Relaxed structures from a DFT study of Cr on Ni's site at the 1/2⟨110⟩ edge dislocation in Ni (Fm-3m)

They can include metastable forms and reference structures, such as a clean host or a free molecule. Learned potentials proposed many of the starting structures, and made any amorphous part.

The defect in the dipole's cell (CrNi743, net moment 473.1 μB), relaxed in RPBE with the first 506 atoms held:
744
Lattice="39.1815 0 0 0.065 24.6281 2.177 0 0 8.7077" pbc="T T T"
Ni 5.108 1.244 0.644
Ni 7.734 1.296 0.631
Ni 10.379 1.299 0.629
Ni 13.014 1.258 0.639
Ni 28.683 6.847 0.636
Ni 23.668 6.92 0.636
Ni 26.174 6.865 0.636
Ni 31.193 6.863 0.636
Ni 33.701 6.915 0.635
Ni 21.172 7.009 0.636
Ni 36.202 7.001 0.634
Ni 18.698 7.128 0.649
Ni 38.684 7.111 0.64
Ni 36.464 0.9 0.699
Ni 18.248 1.038 0.679
Ni 39.068 1.021 0.682
Ni 2.495 1.144 0.663
Ni 15.633 1.165 0.658
Ni 1.95 7.242 0.672
Ni 16.267 7.271 0.694
Ni 4.35 7.377 0.751
Ni 13.881 7.39 0.792
Ni 6.726 7.414 0.866
Ni 9.112 7.386 0.933
Ni 11.504 7.396 0.901
Ni 17.029 3.124 1.344
Ni 3.725 3.226 1.322
Ni 14.4 3.247 1.309
Ni 6.372 3.305 1.284
Ni 9.052 3.316 1.261
Ni 11.738 3.307 1.273
Ni 35.106 2.874 1.392
Ni 19.637 2.994 1.37
Ni 37.691 2.981 1.375
Ni 1.107 3.103 1.352
Ni 24.971 8.947 1.364
Ni 27.45 8.913 1.356
Ni 29.931 8.911 1.356
Ni 32.411 8.943 1.363
Ni 22.498 9.021 1.375
Ni 34.887 9.013 1.372
Ni 20.04 9.131 1.393
Ni 37.35 9.117 1.386
Ni 0.614 9.246 1.412
Ni 17.6 9.268 1.424
Ni 3.046 9.382 1.454
Ni 15.171 9.404 1.471
Ni 5.475 9.473 1.51
Ni 12.743 9.474 1.529
Ni 37.196 15.342 1.452
Ni 0.458 15.472 1.48
Ni 17.768 15.489 1.479
Ni 2.919 15.581 1.495
Ni 15.308 15.595 1.495
Ni 5.393 15.655 1.505
Ni 7.874 15.692 1.512
Ni 10.355 15.694 1.513
Ni 12.835 15.663 1.506
Ni 7.901 9.487 1.557
Ni 10.321 9.48 1.565
Ni 7.706 5.32 1.839
Ni 10.4 5.315 1.826
Ni 4.979 5.29 1.928
Ni 13.115 5.297 1.888
Ni 18.449 5.08 2.047
Ni 2.304 5.186 2.016
Ni 15.824 5.208 1.991
Ni 26.131 4.813 2.101
Ni 28.675 4.793 2.104
Ni 31.219 4.811 2.102
Ni 23.583 4.872 2.093
Ni 33.765 4.868 2.095
Ni 21.026 4.964 2.076
Ni 36.318 4.956 2.081
Ni 38.884 5.065 2.058
Ni 33.618 11.035 2.101
Ni 21.322 11.14 2.126
Ni 36.073 11.129 2.122
Ni 38.519 11.255 2.146
Ni 6.521 23.87 2.143
Ni 9.123 23.899 2.14
Ni 11.729 23.88 2.143
Ni 18.88 11.273 2.152
Ni 1.777 11.389 2.175
Ni 16.441 11.41 2.183
Ni 4.22 11.498 2.208
Ni 13.998 11.509 2.219
Ni 6.668 11.551 2.242
Ni 38.304 17.478 2.225
Ni 1.602 17.592 2.234
Ni 16.632 17.608 2.233
Ni 4.101 17.68 2.233
Ni 6.608 17.737 2.232
Ni 11.627 17.743 2.233
Ni 14.134 17.693 2.233
Ni 9.118 17.758 2.233
Ni 37.903 23.568 2.189
Ni 1.325 23.69 2.171
Ni 16.931 23.709 2.169
Ni 3.924 23.797 2.155
Ni 14.329 23.814 2.152
Ni 9.111 11.559 2.261
Ni 11.552 11.55 2.251
Ni 1.19 1.083 2.85
Ni 16.941 1.103 2.846
Ni 3.801 1.199 2.83
Ni 14.324 1.217 2.825
Ni 6.419 1.277 2.813
Ni 9.055 1.302 2.806
Ni 11.7 1.285 2.81
Ni 29.938 6.85 2.813
Ni 24.92 6.888 2.813
Ni 27.428 6.852 2.813
Ni 32.447 6.885 2.813
Ni 22.418 6.961 2.812
Ni 34.953 6.954 2.812
Ni 19.931 7.065 2.817
Ni 37.446 7.053 2.812
Ni 0.732 7.174 2.829
Ni 17.476 7.196 2.843
Ni 37.765 0.959 2.868
Ni 3.156 7.313 2.882
Ni 15.07 7.342 2.914
Ni 37.253 13.266 2.881
Ni 0.512 13.399 2.909
Ni 17.709 13.417 2.911
Ni 2.961 13.516 2.931
Ni 15.26 13.531 2.935
Ni 5.305 19.762 2.947
Ni 7.85 19.805 2.942
Ni 10.393 19.809 2.942
Ni 12.938 19.773 2.947
Ni 5.539 7.412 2.986
Ni 12.693 7.405 3.028
Ni 5.42 13.593 2.951
Ni 7.882 13.627 2.967
Ni 10.342 13.628 2.97
Ni 12.802 13.6 2.956
Ni 0.195 19.583 2.977
Ni 2.755 19.685 2.958
Ni 15.489 19.701 2.958
Ni 7.917 7.398 3.088
Ni 10.31 7.385 3.107
Ni 7.709 3.316 3.446
Ni 10.396 3.313 3.439
Ni 38.988 3.041 3.541
Ni 18.335 3.058 3.535
Ni 2.413 3.166 3.515
Ni 15.718 3.189 3.505
Ni 5.044 3.275 3.48
Ni 13.074 3.287 3.467
Ni 26.21 8.926 3.536
Ni 28.69 8.908 3.532
Ni 31.171 8.923 3.536
Ni 23.733 8.979 3.546
Ni 33.65 8.973 3.544
Ni 33.817 2.83 3.576
Ni 20.934 2.935 3.558
Ni 36.397 2.925 3.561
Ni 21.267 9.072 3.56
Ni 36.121 9.061 3.555
Ni 18.818 9.197 3.583
Ni 38.576 9.179 3.574
Ni 1.832 9.315 3.608
Ni 16.385 9.34 3.623
Ni 38.416 15.409 3.645
Ni 3.975 21.765 3.647
Ni 6.55 21.832 3.638
Ni 11.697 21.841 3.638
Ni 14.274 21.78 3.647
Ni 9.123 21.859 3.636
Ni 4.26 9.437 3.658
Ni 13.957 9.45 3.677
Ni 6.689 9.487 3.714
Ni 9.111 9.482 3.743
Ni 11.531 9.481 3.729
Ni 1.686 15.53 3.666
Ni 16.54 15.546 3.665
Ni 4.155 15.623 3.677
Ni 14.072 15.634 3.678
Ni 6.633 15.678 3.686
Ni 9.115 15.697 3.69
Ni 11.595 15.683 3.687
Ni 37.983 21.548 3.684
Ni 1.394 21.666 3.663
Ni 16.857 21.684 3.663
Ni 9.055 5.318 4.001
Ni 11.751 5.312 4.023
Ni 6.346 5.315 4.052
Ni 14.48 5.262 4.12
Ni 19.742 5.019 4.241
Ni 37.598 5.008 4.248
Ni 0.997 5.125 4.218
Ni 17.145 5.144 4.201
Ni 3.63 5.245 4.156
Ni 24.858 4.838 4.275
Ni 27.404 4.798 4.28
Ni 29.947 4.797 4.28
Ni 32.491 4.835 4.277
Ni 22.306 4.915 4.263
Ni 35.04 4.909 4.266
Ni 34.847 11.077 4.288
Ni 20.1 11.204 4.315
Ni 37.297 11.19 4.31
Ni 0.557 11.322 4.337
Ni 17.661 11.343 4.344
Ni 2.625 23.747 4.339
Ni 5.222 23.839 4.325
Ni 15.63 23.765 4.337
Ni 7.821 23.89 4.318
Ni 10.426 23.895 4.318
Ni 13.029 23.852 4.323
Ni 2.998 11.449 4.368
Ni 5.444 11.532 4.402
Ni 12.774 11.536 4.413
Ni 15.22 11.467 4.377
Ni 7.89 11.559 4.431
Ni 10.331 11.557 4.436
Ni 0.359 17.538 4.409
Ni 2.849 17.64 4.411
Ni 5.354 17.713 4.409
Ni 12.881 17.723 4.41
Ni 15.385 17.654 4.41
Ni 7.863 17.752 4.409
Ni 10.373 17.755 4.41
Ni 36.598 23.506 4.375
Ni 18.234 23.647 4.355
Ni 39.206 23.63 4.357
Ni 18.248 1.038 5.032
Ni 39.068 1.021 5.036
Ni 2.495 1.144 5.017
Ni 5.109 1.244 4.998
Ni 15.633 1.165 5.012
Ni 7.734 1.296 4.985
Ni 10.379 1.299 4.983
Ni 13.014 1.258 4.993
Ni 28.683 6.847 4.99
Ni 23.668 6.92 4.989
Ni 26.174 6.865 4.99
Ni 31.193 6.863 4.99
Ni 33.701 6.915 4.989
Ni 21.172 7.009 4.99
Ni 36.202 7.001 4.988
Ni 18.698 7.128 5.003
Ni 38.684 7.111 4.994
Ni 1.95 7.242 5.026
Ni 16.267 7.271 5.048
Ni 36.033 13.2 5.043
Ni 36.464 0.9 5.053
Ni 4.35 7.376 5.105
Ni 13.881 7.39 5.146
Ni 18.93 13.349 5.075
Ni 38.473 13.333 5.073
Ni 1.735 13.461 5.097
Ni 16.486 13.479 5.1
Ni 4.189 13.56 5.118
Ni 6.651 13.615 5.137
Ni 9.112 13.63 5.148
Ni 11.572 13.618 5.142
Ni 14.032 13.571 5.123
Ni 1.477 19.636 5.143
Ni 4.031 19.727 5.128
Ni 14.212 19.741 5.128
Ni 16.768 19.653 5.144
Ni 6.578 19.788 5.12
Ni 9.122 19.812 5.119
Ni 11.665 19.796 5.121
Ni 6.726 7.414 5.22
Ni 38.089 19.525 5.168
Ni 9.112 7.386 5.287
Ni 11.504 7.395 5.255
Ni 6.372 3.305 5.638
Ni 9.051 3.316 5.615
Ni 11.738 3.307 5.626
Ni 35.106 2.874 5.746
Ni 19.637 2.994 5.724
Ni 37.691 2.981 5.728
Ni 1.107 3.103 5.706
Ni 17.029 3.124 5.698
Ni 3.725 3.226 5.675
Ni 14.4 3.247 5.663
Ni 24.971 8.947 5.717
Ni 27.45 8.913 5.71
Ni 29.931 8.911 5.71
Ni 32.411 8.943 5.716
Ni 22.498 9.021 5.729
Ni 34.887 9.013 5.726
Ni 20.04 9.131 5.746
Ni 37.35 9.117 5.739
Ni 0.614 9.246 5.765
Ni 17.6 9.268 5.778
Ni 3.046 9.382 5.808
Ni 15.171 9.404 5.825
Ni 37.196 15.342 5.806
Ni 0.458 15.472 5.834
Ni 17.768 15.489 5.833
Ni 2.919 15.581 5.849
Ni 15.308 15.595 5.849
Ni 0.1 21.609 5.85
Ni 2.686 21.719 5.832
Ni 15.564 21.736 5.831
Ni 5.263 21.803 5.819
Ni 12.985 21.815 5.818
Ni 7.837 21.851 5.813
Ni 10.41 21.855 5.814
Ni 5.475 9.473 5.864
Ni 7.901 9.487 5.911
Ni 10.321 9.48 5.919
Ni 12.743 9.474 5.883
Ni 5.393 15.655 5.858
Ni 7.874 15.692 5.866
Ni 10.355 15.694 5.867
Ni 12.835 15.663 5.86
Ni 7.706 5.32 6.193
Ni 10.4 5.315 6.18
Ni 13.115 5.297 6.241
Ni 15.824 5.208 6.345
Ni 4.98 5.29 6.282
Ni 23.583 4.872 6.447
Ni 33.765 4.868 6.449
Ni 21.026 4.964 6.43
Ni 36.318 4.956 6.435
Ni 18.449 5.08 6.401
Ni 38.884 5.065 6.412
Ni 2.304 5.186 6.37
Ni 26.131 4.813 6.455
Ni 28.675 4.793 6.458
Ni 31.219 4.811 6.456
Ni 33.618 11.035 6.455
Ni 21.322 11.14 6.479
Ni 36.073 11.129 6.476
Ni 18.88 11.273 6.506
Ni 38.519 11.255 6.5
Ni 1.777 11.389 6.529
Ni 16.441 11.41 6.537
Ni 37.903 23.568 6.542
Ni 1.325 23.69 6.525
Ni 16.931 23.709 6.523
Ni 3.924 23.797 6.508
Ni 14.329 23.814 6.506
Ni 6.521 23.87 6.497
Ni 9.123 23.899 6.494
Ni 11.729 23.88 6.496
Ni 4.22 11.498 6.562
Ni 13.998 11.509 6.572
Ni 6.668 11.551 6.596
Ni 9.111 11.559 6.614
Ni 11.552 11.55 6.605
Ni 38.304 17.478 6.579
Ni 1.602 17.592 6.588
Ni 16.632 17.608 6.587
Ni 4.101 17.68 6.587
Ni 6.608 17.737 6.586
Ni 11.627 17.743 6.587
Ni 14.134 17.693 6.587
Ni 9.118 17.758 6.587
Ni 37.765 0.959 7.222
Ni 1.19 1.083 7.204
Ni 16.941 1.103 7.2
Ni 3.801 1.199 7.184
Ni 14.324 1.217 7.179
Ni 6.419 1.277 7.167
Ni 9.056 1.302 7.16
Ni 11.699 1.285 7.164
Ni 29.938 6.85 7.167
Ni 24.92 6.888 7.167
Ni 27.428 6.852 7.167
Ni 32.447 6.885 7.167
Ni 22.418 6.961 7.166
Ni 34.953 6.954 7.166
Ni 19.931 7.065 7.171
Ni 37.446 7.053 7.167
Ni 0.732 7.174 7.183
Ni 17.476 7.196 7.197
Ni 3.156 7.313 7.236
Ni 37.253 13.266 7.235
Ni 15.07 7.342 7.268
Ni 5.539 7.412 7.34
Ni 0.512 13.399 7.263
Ni 17.709 13.417 7.265
Ni 2.961 13.516 7.285
Ni 15.26 13.531 7.289
Ni 5.42 13.593 7.305
Ni 7.882 13.627 7.321
Ni 10.342 13.628 7.324
Ni 12.802 13.6 7.31
Ni 0.195 19.583 7.331
Ni 2.755 19.685 7.312
Ni 15.489 19.701 7.312
Ni 5.305 19.762 7.3
Ni 7.85 19.805 7.296
Ni 10.393 19.809 7.296
Ni 12.938 19.773 7.301
Ni 7.917 7.398 7.442
Ni 12.694 7.405 7.382
Ni 10.31 7.385 7.461
Ni 5.044 3.275 7.834
Ni 7.709 3.316 7.8
Ni 10.396 3.314 7.793
Ni 13.074 3.287 7.821
Ni 33.817 2.83 7.93
Ni 20.934 2.935 7.912
Ni 36.397 2.925 7.915
Ni 38.988 3.041 7.895
Ni 18.335 3.058 7.889
Ni 2.413 3.167 7.869
Ni 15.718 3.19 7.859
Ni 26.21 8.926 7.89
Ni 28.69 8.908 7.886
Ni 31.171 8.923 7.89
Ni 23.733 8.979 7.9
Ni 33.65 8.973 7.898
Ni 21.267 9.072 7.914
Ni 36.121 9.061 7.909
Ni 18.818 9.197 7.937
Ni 38.576 9.179 7.928
Ni 1.832 9.315 7.962
Ni 16.385 9.34 7.977
Ni 4.26 9.437 8.012
Ni 13.957 9.45 8.031
Ni 38.416 15.409 7.999
Ni 1.686 15.53 8.02
Ni 16.54 15.546 8.019
Ni 4.155 15.623 8.031
Ni 14.072 15.634 8.032
Ni 6.633 15.678 8.04
Ni 9.115 15.697 8.045
Ni 11.595 15.683 8.042
Ni 37.984 21.548 8.038
Ni 1.394 21.666 8.017
Ni 16.857 21.684 8.016
Ni 3.975 21.765 8.001
Ni 6.55 21.832 7.992
Ni 11.697 21.841 7.992
Ni 14.274 21.78 8.001
Ni 9.123 21.859 7.99
Ni 6.689 9.487 8.068
Ni 9.111 9.482 8.098
Ni 11.531 9.481 8.083
Ni 6.346 5.315 8.406
Ni 9.054 5.318 8.355
Ni 11.751 5.312 8.377
Ni 3.63 5.245 8.51
Ni 14.48 5.262 8.474
Ni 24.858 4.838 8.629
Ni 27.404 4.798 8.634
Ni 29.947 4.797 8.635
Ni 32.491 4.835 8.631
Ni 22.306 4.915 8.617
Ni 35.04 4.909 8.62
Ni 19.742 5.019 8.595
Ni 37.598 5.008 8.602
Ni 0.997 5.125 8.572
Ni 17.145 5.144 8.556
Ni 34.847 11.077 8.642
Ni 20.1 11.204 8.669
Ni 37.297 11.19 8.664
Ni 0.557 11.322 8.691
Ni 17.661 11.343 8.698
Ni 2.998 11.449 8.722
Ni 15.22 11.467 8.731
Ni 36.598 23.506 8.729
Ni 18.234 23.647 8.709
Ni 39.206 23.63 8.711
Ni 2.625 23.747 8.694
Ni 5.222 23.839 8.679
Ni 15.63 23.765 8.691
Ni 7.821 23.89 8.672
Ni 10.426 23.895 8.672
Ni 13.029 23.852 8.677
Ni 5.444 11.532 8.757
Ni 12.774 11.536 8.767
Ni 7.89 11.559 8.785
Ni 10.331 11.557 8.79
Ni 0.359 17.538 8.763
Ni 2.85 17.64 8.765
Ni 5.354 17.713 8.763
Ni 12.881 17.723 8.764
Ni 15.385 17.654 8.764
Ni 7.863 17.752 8.763
Ni 10.373 17.755 8.764
Ni 36.033 13.2 9.397
Ni 18.93 13.349 9.429
Ni 38.473 13.333 9.427
Ni 1.735 13.461 9.452
Ni 16.486 13.479 9.454
Ni 4.189 13.56 9.472
Ni 6.651 13.615 9.491
Ni 9.112 13.63 9.502
Ni 11.572 13.618 9.496
Ni 14.032 13.571 9.477
Ni 38.089 19.525 9.522
Ni 1.477 19.636 9.497
Ni 4.031 19.727 9.482
Ni 14.212 19.741 9.482
Ni 16.768 19.653 9.498
Ni 6.578 19.788 9.475
Ni 9.121 19.812 9.473
Ni 11.665 19.796 9.475
Ni 0.1 21.609 10.204
Ni 2.686 21.719 10.186
Ni 15.564 21.736 10.185
Ni 5.263 21.803 10.173
Ni 12.985 21.815 10.173
Ni 7.837 21.851 10.168
Ni 10.41 21.855 10.168
Ni 26.06 0.731 0.724
Ni 28.665 0.705 0.726
Ni 31.271 0.732 0.726
Ni 23.457 0.805 0.715
Ni 33.866 0.797 0.715
Ni 20.857 0.911 0.697
Ni 25.067 15.13 1.347
Ni 24.807 2.797 1.403
Ni 27.382 2.752 1.408
Ni 29.955 2.751 1.409
Ni 32.529 2.794 1.404
Ni 22.227 2.881 1.39
Ni 32.336 15.126 1.352
Ni 22.639 15.215 1.406
Ni 34.765 15.208 1.408
Ni 20.21 15.355 1.451
Ni 28.706 17.216 1.939
Ni 26.31 17.199 1.985
Ni 31.092 17.191 1.991
Ni 23.775 11.041 2.103
Ni 26.234 10.989 2.083
Ni 28.695 10.973 2.075
Ni 31.156 10.986 2.083
Ni 23.936 17.221 2.096
Ni 33.466 17.216 2.105
Ni 35.861 17.345 2.189
Ni 21.547 17.354 2.185
Ni 19.109 17.493 2.223
Ni 27.404 23.311 2.236
Ni 30.058 23.313 2.239
Ni 24.765 23.363 2.228
Ni 32.679 23.351 2.226
Ni 35.293 23.447 2.207
Ni 22.153 23.456 2.207
Ni 19.539 23.583 2.188
Ni 27.478 13.046 2.789
Ni 29.919 13.044 2.79
Ni 25.034 13.072 2.815
Ni 32.365 13.066 2.816
Ni 34.812 13.142 2.85
Ni 27.362 0.713 2.901
Ni 29.967 0.71 2.903
Ni 24.76 0.76 2.897
Ni 32.568 0.758 2.899
Ni 35.164 0.845 2.885
Ni 22.158 0.854 2.884
Ni 19.553 0.974 2.865
Ni 22.588 13.15 2.851
Ni 20.149 13.28 2.883
Ni 20.638 19.478 3.013
Ni 36.793 19.465 3.01
Ni 18.05 19.599 2.978
Ni 34.152 19.348 3.076
Ni 23.284 19.355 3.083
Ni 26.01 19.295 3.193
Ni 28.734 19.29 3.228
Ni 31.437 19.288 3.176
Ni 26.281 15.118 3.504
Ni 28.701 15.119 3.481
Ni 31.122 15.115 3.503
Ni 28.669 2.746 3.586
Ni 23.518 2.835 3.574
Ni 26.095 2.769 3.583
Ni 31.242 2.767 3.584
Ni 23.854 15.163 3.554
Ni 33.55 15.156 3.558
Ni 21.426 15.283 3.607
Ni 35.979 15.273 3.609
Ni 18.992 15.424 3.644
Ni 32.742 21.322 3.746
Ni 22.064 21.433 3.713
Ni 35.374 21.423 3.711
Ni 19.452 21.563 3.685
Ni 24.699 21.328 3.75
Ni 27.381 21.289 3.776
Ni 30.078 21.29 3.779
Ni 27.506 17.216 4.118
Ni 29.9 17.209 4.129
Ni 25.125 17.198 4.214
Ni 32.278 17.189 4.224
Ni 25.004 11.01 4.27
Ni 27.465 10.978 4.254
Ni 29.925 10.976 4.254
Ni 32.387 11.005 4.269
Ni 22.547 11.086 4.291
Ni 22.748 17.281 4.324
Ni 34.659 17.275 4.331
Ni 20.334 17.427 4.386
Ni 37.077 17.414 4.389
Ni 17.874 17.554 4.407
Ni 26.084 23.323 4.407
Ni 28.728 23.3 4.412
Ni 31.369 23.323 4.411
Ni 23.46 23.401 4.395
Ni 33.987 23.395 4.394
Ni 20.845 23.518 4.374
Ni 28.699 13.043 4.963
Ni 23.81 13.104 5.01
Ni 26.257 13.053 4.977
Ni 31.142 13.05 4.977
Ni 33.589 13.097 5.01
Ni 21.368 13.211 5.044
Ni 26.06 0.73 5.077
Ni 28.664 0.705 5.08
Ni 31.268 0.728 5.079
Ni 23.46 0.802 5.068
Ni 33.866 0.797 5.069
Ni 20.857 0.911 5.052
Ni 21.953 19.414 5.22
Ni 35.482 19.404 5.213
Ni 19.339 19.54 5.17
Ni 24.633 19.313 5.317
Ni 32.796 19.307 5.306
Ni 27.376 19.287 5.389
Ni 30.09 19.284 5.388
Ni 22.227 2.881 5.744
Ni 25.068 15.133 5.703
Ni 27.492 15.12 5.663
Ni 29.911 15.117 5.663
Ni 32.336 15.126 5.706
Ni 24.807 2.797 5.756
Ni 27.382 2.752 5.762
Ni 29.955 2.751 5.762
Ni 32.529 2.793 5.758
Ni 22.64 15.216 5.76
Ni 34.765 15.208 5.762
Ni 20.211 15.355 5.805
Ni 18.152 21.626 5.85
Ni 26.039 21.298 5.939
Ni 31.412 21.297 5.943
Ni 23.38 21.373 5.909
Ni 34.062 21.366 5.904
Ni 20.756 21.498 5.875
Ni 36.681 21.486 5.873
Ni 28.727 21.286 5.955
Ni 26.314 17.201 6.329
Ni 28.705 17.217 6.282
Ni 31.091 17.192 6.346
Ni 26.234 10.989 6.437
Ni 28.695 10.973 6.429
Ni 31.156 10.986 6.437
Ni 23.775 11.042 6.457
Ni 23.939 17.223 6.45
Ni 33.466 17.217 6.458
Ni 35.861 17.345 6.543
Ni 21.548 17.354 6.539
Ni 19.539 23.583 6.541
Ni 19.109 17.493 6.577
Ni 27.404 23.311 6.584
Ni 30.049 23.305 6.59
Ni 24.773 23.354 6.58
Ni 32.679 23.352 6.58
Ni 35.293 23.447 6.561
Ni 22.153 23.456 6.562
Ni 27.478 13.047 7.143
Ni 29.92 13.043 7.143
Ni 35.164 0.845 7.238
Ni 22.159 0.853 7.237
Ni 19.553 0.973 7.219
Ni 25.033 13.072 7.169
Ni 32.365 13.067 7.169
Ni 34.812 13.142 7.204
Ni 22.588 13.151 7.204
Ni 20.149 13.28 7.237
Ni 27.362 0.713 7.257
Ni 29.967 0.711 7.257
Ni 24.759 0.761 7.251
Ni 32.567 0.757 7.252
Ni 18.05 19.599 7.332
Ni 34.153 19.348 7.43
Ni 23.287 19.355 7.443
Ni 20.638 19.478 7.367
Ni 36.793 19.465 7.363
Ni 26.019 19.292 7.536
Ni 31.436 19.287 7.536
Ni 28.725 19.286 7.566
Ni 28.703 15.117 7.833
Ni 28.669 2.746 7.939
Ni 23.518 2.835 7.928
Ni 26.095 2.769 7.937
Ni 31.242 2.767 7.938
Ni 26.279 15.12 7.855
Ni 31.123 15.116 7.857
Ni 23.853 15.163 7.908
Ni 33.551 15.157 7.912
Ni 21.426 15.283 7.961
Ni 35.979 15.274 7.963
Ni 18.992 15.424 7.998
Ni 19.452 21.563 8.038
Ni 24.708 21.323 8.102
Ni 27.382 21.292 8.133
Ni 30.069 21.285 8.131
Ni 32.742 21.321 8.1
Ni 22.065 21.432 8.067
Ni 35.375 21.423 8.065
Ni 27.506 17.218 8.465
Ni 29.896 17.209 8.483
Ni 25.004 11.009 8.624
Ni 27.465 10.978 8.608
Ni 29.925 10.975 8.608
Ni 32.387 11.005 8.623
Ni 22.547 11.086 8.645
Ni 25.127 17.198 8.567
Ni 32.277 17.188 8.577
Ni 22.748 17.281 8.678
Ni 34.658 17.275 8.685
Ni 20.335 17.427 8.74
Ni 37.077 17.414 8.743
Ni 23.463 23.399 8.747
Ni 33.987 23.394 8.748
Ni 20.845 23.518 8.728
Ni 17.874 17.553 8.761
Ni 26.085 23.326 8.763
Ni 28.728 23.303 8.768
Ni 31.367 23.321 8.763
Ni 28.699 13.043 9.316
Ni 31.142 13.05 9.331
Ni 26.257 13.054 9.33
Ni 23.81 13.103 9.363
Ni 33.589 13.097 9.364
Ni 21.368 13.211 9.398
Ni 19.337 19.54 9.524
Ni 21.947 19.413 9.572
Ni 35.485 19.404 9.567
Ni 24.655 19.313 9.674
Cr 27.378 19.282 9.749
Ni 30.072 19.283 9.741
Ni 32.806 19.306 9.658
Ni 27.492 15.117 10.016
Ni 29.911 15.115 10.015
Ni 20.755 21.498 10.229
Ni 36.682 21.486 10.227
Ni 18.152 21.626 10.204
Ni 26.037 21.303 10.299
Ni 28.728 21.289 10.314
Ni 31.412 21.295 10.293
Ni 23.38 21.372 10.26
Ni 34.062 21.366 10.258
